Relaxed point defects in Li5TaO5 (C2/m)

Each is one defect in a periodic cell, named by the atoms that it adds and removes. Nearby atoms may have rearranged, and its site needn't be the most stable one. Unless it was free, the lattice is the bulk crystal's, which may come from another functional.

Rh in place of one Ta atom (Li40O40RhTa7, charge +3, atomic moments summing to 1 μB), loosely relaxed in r2SCAN:
88
Lattice="9.7086 0 0.0067 1.8551 7.9852 -5.4887 -1.8551 7.9852 5.4887" pbc="T T T"
Li 4.4 7.973 -4.689
O 9.703 7.863 -4.549
O 7.5 5.968 -3.7
O 7.55 9.919 -3.689
O 2.553 8.022 -3.633
Li 3.031 5.963 -3.457
Li 7.745 7.937 -3.524
Li 3.114 9.978 -3.489
Rh 10.495 7.841 -2.881
O 5.712 3.993 -2.739
Ta 5.771 5.967 -2.726
O 5.819 7.97 -2.677
Ta 5.815 9.981 -2.738
O 1.079 6.022 -2.538
O 0.823 9.8 -2.415
Li 3.703 3.926 -1.975
Li 3.844 8.013 -2.048
Li 8.505 10.03 -1.959
Li 3.722 12.002 -2.006
Li 8.463 5.878 -1.939
O 8.858 7.82 -1.901
O 8.92 3.986 -1.766
O 4.024 6.053 -1.772
O 4.088 9.959 -1.768
O 8.93 11.99 -1.778
O 1.299 9.024 -1.256
O 6.727 1.954 -0.996
O 1.885 3.919 -0.978
O 6.723 5.939 -0.981
O 6.77 10.007 -0.999
O 1.89 12.015 -0.989
O 6.696 13.962 -1.023
Li 7.098 7.971 -0.865
Li 2.392 1.964 -0.832
Li 7.238 3.944 -0.795
Li 2.423 5.747 -0.822
Li 7.247 11.98 -0.83
Li 2.401 13.983 -0.824
Li 2.583 10.258 -0.726
Li 4.839 1.955 -0.008
Li 0.02 3.88 0.032
Li 4.866 5.983 0.005
Li 9.546 8.115 0.008
Li 4.941 9.983 0.018
Li 0.022 11.991 0.024
Li 4.833 13.959 -0.026
Li 7.269 1.982 0.777
Li 7.347 6.025 0.844
Li 7.246 13.881 0.769
Li 2.522 3.918 0.884
Li 7.356 9.998 0.853
Li 2.514 12.039 0.911
O 3.003 1.912 1.014
O 2.97 6.037 0.96
O 7.835 8.004 0.96
O 3.025 9.949 1.007
O 7.88 12.066 1.041
O 2.962 14.022 1.022
O 7.91 3.772 1.071
Li 2.639 8.003 1.106
O 0.804 7.991 1.717
O 0.815 3.89 1.831
O 5.676 5.953 1.781
O 5.686 10.012 1.808
O 0.82 11.987 1.82
Li 1.209 6.003 1.919
Li 6.031 7.985 1.945
Li 1.227 9.979 1.928
Li 6.072 3.965 1.97
Li 6.057 11.967 1.985
O 8.788 5.995 2.624
O 3.902 3.976 2.668
Ta 3.928 5.969 2.711
O 3.961 7.974 2.712
Ta 8.783 8.014 2.703
O 8.77 9.979 2.703
Ta -0.9 4.113 2.774
Ta 3.94 9.986 2.752
Ta -0.909 11.913 2.77
Li 6.624 5.985 3.513
Li 1.8 7.972 3.522
Li 6.655 9.97 3.52
O 2.187 5.99 3.663
O 7.052 7.96 3.664
O 2.195 9.937 3.688
O -0.024 7.957 4.46
Li 5.288 7.957 4.472
Li -1.789 7.955 5.394
